Relaxed crystal structures

Na3MgNbO5 (P-1), relaxed in r2SCAN:
{"group": "P-1", "cell": {"a": 5.689, "b": 6.08, "c": 7.129, "alpha": 102.29, "beta": 98.45, "gamma": 105.6}, "sites": [["Nb", "2i", 0.5945, 0.704, 0.2222], ["Mg", "2i", 0.4018, 0.8043, 0.8156], ["Na", "1a", 0, 0, 0], ["Na", "1c", 0, 0.5, 0], ["Na", "2i", 0.1724, 0.3891, 0.3857], ["Na", "2i", 0.8153, 0.1066, 0.6108], ["O", "2i", 0.3462, 0.3689, 0.0943], ["O", "2i", 0.842, 0.0176, 0.2782], ["O", "2i", 0.5051, 0.7403, 0.4661], ["O", "2i", 0.3485, 0.8523, 0.1026], ["O", "2i", 0.8404, 0.5411, 0.2813]]}

Na3MgNbO5 (P-1), relaxed in r2SCAN:
{"group": "P-1", "cell": {"a": 5.689, "b": 6.081, "c": 7.132, "alpha": 77.38, "beta": 105.22, "gamma": 105.69}, "sites": [["Nb", "2i", 0.9064, 0.1587, 0.7781], ["Mg", "2i", 0.099, 0.353, 0.1852], ["Na", "2i", 0.5068, 0.2507, 0.0041], ["Na", "2i", 0.6723, 0.4468, 0.3864], ["Na", "2i", 0.3157, 0.0497, 0.6117], ["O", "2i", 0.9958, 0.2408, 0.5338], ["O", "2i", 0.6586, 0.3473, 0.721], ["O", "2i", 0.1532, 0.4298, 0.8974], ["O", "2i", 0.6596, 0.8717, 0.7193], ["O", "2i", 0.1528, 0.946, 0.9058]]}
